Relaxed structures: P-3m1 Ag2BaS2(0001) on P63/mmc WSe2(0001)

4 cells of Ag2BaS2(0001) on 7 of WSe2(0001), with [2-1-10] along [5-4-10]; the film is strained by +0.3% and +0.3% in the plane and −0.2% along its normal. The learned potential PET-MAD placed the film on the substrate, for up to three pairs of terminations. DFT then relaxed up to 6 Å on each side of the interface, with the rest of the substrate held and the rest of the film rigid, and the same atoms of each slab alone.

The interface (32 Ag, 16 Ba, 32 S, 56 Se and 28 W atoms), relaxed in r2SCAN+rVV10:
164
Lattice="-1.6497 8.5719 0 -6.5986 -5.7146 0 0 0 67.2" pbc="T T F"
Se -6.592 -1.912 7.397
Se -3.293 -1.912 7.397
Se -4.942 0.946 7.397
Se -1.643 0.946 7.397
Se -6.592 3.803 7.397
Se -3.293 3.803 7.397
Se -1.643 6.66 7.397
W -6.595 -3.817 9.061
W -4.945 -0.959 9.061
W -1.646 -0.959 9.061
W -6.595 1.898 9.061
W -3.296 1.898 9.061
W -4.945 4.755 9.061
W -1.646 4.755 9.061
Se -6.595 -1.912 10.721
Se -3.296 -1.912 10.721
Se -4.945 0.945 10.721
Se -1.646 0.945 10.721
Se -6.595 3.803 10.721
Se -3.296 3.803 10.721
Se -1.646 6.66 10.721
Se -6.599 -3.81 14.037
Se -4.949 -0.952 14.037
Se -1.65 -0.952 14.037
Se -6.599 1.905 14.037
Se -3.299 1.905 14.037
Se -4.949 4.762 14.037
Se -1.65 4.762 14.037
W -6.599 -1.905 15.703
W -3.299 -1.905 15.703
W -4.949 0.952 15.703
W -1.65 0.952 15.703
W -6.599 3.81 15.703
W -3.299 3.81 15.703
W -1.65 6.667 15.703
Se -6.599 -3.81 17.369
Se -4.949 -0.952 17.369
Se -1.65 -0.952 17.369
Se -6.599 1.905 17.369
Se -3.299 1.905 17.369
Se -4.949 4.762 17.369
Se -1.65 4.762 17.369
Se -6.599 -1.905 20.579
Se -3.299 -1.905 20.579
Se -4.949 0.952 20.579
Se -1.65 0.952 20.579
Se -6.599 3.81 20.579
Se -3.299 3.81 20.579
Se -1.65 6.667 20.579
W -6.599 -3.81 22.245
W -4.949 -0.952 22.245
W -1.65 -0.952 22.245
W -6.599 1.905 22.245
W -3.299 1.905 22.245
W -4.949 4.762 22.245
W -1.65 4.762 22.245
Se -6.599 -1.905 23.911
Se -3.299 -1.905 23.911
Se -4.949 0.952 23.911
Se -1.65 0.952 23.911
Se -6.599 3.81 23.911
Se -3.299 3.81 23.911
Se -1.65 6.667 23.911
Se -6.612 -3.79 27.185
Se -4.961 -0.922 27.191
Se -1.671 -0.931 27.192
Se -6.61 1.931 27.185
Se -3.309 1.924 27.19
Se -4.967 4.787 27.186
Se -1.665 4.785 27.172
W -6.616 -1.881 28.843
W -3.312 3.834 28.844
W -1.663 6.686 28.844
W -3.319 -1.888 28.86
W -4.966 0.983 28.859
W -1.657 0.974 28.859
W -6.613 3.832 28.855
Se -6.609 -3.775 30.524
Se -4.977 -0.92 30.521
Se -1.664 -0.943 30.52
Se -6.624 1.927 30.526
Se -3.3 1.935 30.521
Se -4.957 4.777 30.526
Se -1.665 4.784 30.5
Ag -5.765 -0.355 33.286
Ag -2.437 2.496 33.289
Ag -6.578 3.921 33.347
Ag -3.282 6.759 33.287
S -4.098 -2.278 33.915
S -0.805 0.588 33.911
S -4.936 2.009 33.906
S -1.629 4.87 33.934
Ba -6.574 -2.746 35.813
Ba -3.279 0.109 35.803
Ba -7.407 1.539 35.813
Ba -4.102 4.389 35.813
S -5.752 -0.365 37.65
S -2.452 2.487 37.65
S -3.282 6.774 37.649
S -6.578 3.918 37.651
Ag -4.104 -2.275 38.516
Ag -0.805 0.582 38.516
Ag -4.929 2.011 38.516
Ag -1.63 4.868 38.516
Ag -5.754 -0.37 40.293
Ag -2.455 2.487 40.293
Ag -6.579 3.916 40.293
Ag -3.28 6.773 40.293
S -4.104 -2.275 41.16
S -0.805 0.582 41.16
S -4.929 2.011 41.16
S -1.63 4.868 41.16
Ba -6.579 -2.751 43
Ba -3.28 0.106 43
Ba -7.404 1.535 43
Ba -4.104 4.392 43
S -5.754 -0.37 44.84
S -2.455 2.487 44.84
S -6.579 3.916 44.84
S -3.28 6.773 44.84
Ag -4.104 -2.275 45.706
Ag -0.805 0.582 45.706
Ag -4.929 2.011 45.706
Ag -1.63 4.868 45.706
Ag -5.754 -0.37 47.483
Ag -2.455 2.487 47.483
Ag -6.579 3.916 47.483
Ag -3.28 6.773 47.483
S -4.104 -2.275 48.35
S -0.805 0.582 48.35
S -4.929 2.011 48.35
S -1.63 4.868 48.35
Ba -6.579 -2.751 50.19
Ba -3.28 0.106 50.19
Ba -7.404 1.535 50.19
Ba -4.104 4.392 50.19
S -5.754 -0.37 52.03
S -2.455 2.487 52.03
S -6.579 3.916 52.03
S -3.28 6.773 52.03
Ag -4.104 -2.275 52.897
Ag -0.805 0.582 52.897
Ag -4.929 2.011 52.897
Ag -1.63 4.868 52.897
Ag -5.754 -0.37 54.674
Ag -2.455 2.487 54.674
Ag -6.579 3.916 54.674
Ag -3.28 6.773 54.674
S -4.101 -2.275 55.556
S -0.801 0.582 55.556
S -4.925 2.011 55.556
S -1.626 4.868 55.556
Ba -6.574 -2.75 57.394
Ba -3.275 0.107 57.394
Ba -7.399 1.535 57.394
Ba -4.1 4.393 57.394
S -5.75 -0.37 59.319
S -2.451 2.487 59.319
S -6.575 3.916 59.319
S -3.276 6.773 59.319
Ag -4.103 -2.275 59.784
Ag -0.804 0.582 59.784
Ag -4.928 2.011 59.784
Ag -1.628 4.868 59.784

The strained slab of P-3m1 Ag2BaS2(0001) alone (32 Ag, 16 Ba and 32 S atoms), relaxed in r2SCAN+rVV10:
80
Lattice="-1.6497 8.5719 0 -6.5986 -5.7146 0 0 0 40.32" pbc="T T F"
Ag -5.75 -0.363 6.973
Ag -2.453 2.496 6.971
Ag -6.577 3.923 6.972
Ag -3.275 6.778 6.971
S -4.101 -2.268 7.438
S -0.803 0.589 7.438
S -4.927 2.018 7.438
S -1.627 4.876 7.438
Ba -6.577 -2.743 9.362
Ba -3.277 0.113 9.36
Ba -7.401 1.542 9.365
Ba -4.102 4.399 9.366
S -5.75 -0.363 11.198
S -2.452 2.493 11.198
S -6.577 3.922 11.198
S -3.277 6.78 11.198
Ag -4.105 -2.27 12.081
Ag -0.805 0.587 12.081
Ag -4.93 2.016 12.081
Ag -1.63 4.873 12.081
Ag -5.754 -0.365 13.858
Ag -2.455 2.492 13.858
Ag -6.579 3.921 13.858
Ag -3.28 6.778 13.858
S -4.105 -2.27 14.724
S -0.805 0.587 14.724
S -4.93 2.016 14.724
S -1.63 4.873 14.724
Ba -6.579 -2.746 16.564
Ba -3.28 0.111 16.564
Ba -7.404 1.54 16.564
Ba -4.105 4.397 16.564
S -5.754 -0.365 18.405
S -2.455 2.492 18.405
S -6.579 3.921 18.405
S -3.28 6.778 18.405
Ag -4.105 -2.27 19.271
Ag -0.805 0.587 19.271
Ag -4.93 2.016 19.271
Ag -1.63 4.873 19.271
Ag -5.754 -0.365 21.048
Ag -2.455 2.492 21.048
Ag -6.579 3.921 21.048
Ag -3.28 6.778 21.048
S -4.105 -2.27 21.915
S -0.805 0.587 21.915
S -4.93 2.016 21.915
S -1.63 4.873 21.915
Ba -6.579 -2.746 23.755
Ba -3.28 0.111 23.755
Ba -7.404 1.54 23.755
Ba -4.105 4.397 23.755
S -5.754 -0.365 25.595
S -2.455 2.492 25.595
S -6.579 3.921 25.595
S -3.28 6.778 25.595
Ag -4.105 -2.27 26.462
Ag -0.805 0.587 26.462
Ag -4.93 2.016 26.462
Ag -1.63 4.873 26.462
Ag -5.754 -0.365 28.239
Ag -2.455 2.492 28.239
Ag -6.579 3.921 28.239
Ag -3.28 6.778 28.239
S -4.101 -2.27 29.121
S -0.802 0.587 29.121
S -4.926 2.016 29.121
S -1.626 4.873 29.121
Ba -6.575 -2.746 30.959
Ba -3.276 0.112 30.959
Ba -7.4 1.54 30.959
Ba -4.1 4.398 30.959
S -5.751 -0.366 32.883
S -2.451 2.492 32.883
S -6.575 3.92 32.883
S -3.276 6.778 32.883
Ag -4.103 -2.27 33.349
Ag -0.804 0.587 33.349
Ag -4.928 2.016 33.349
Ag -1.629 4.873 33.349
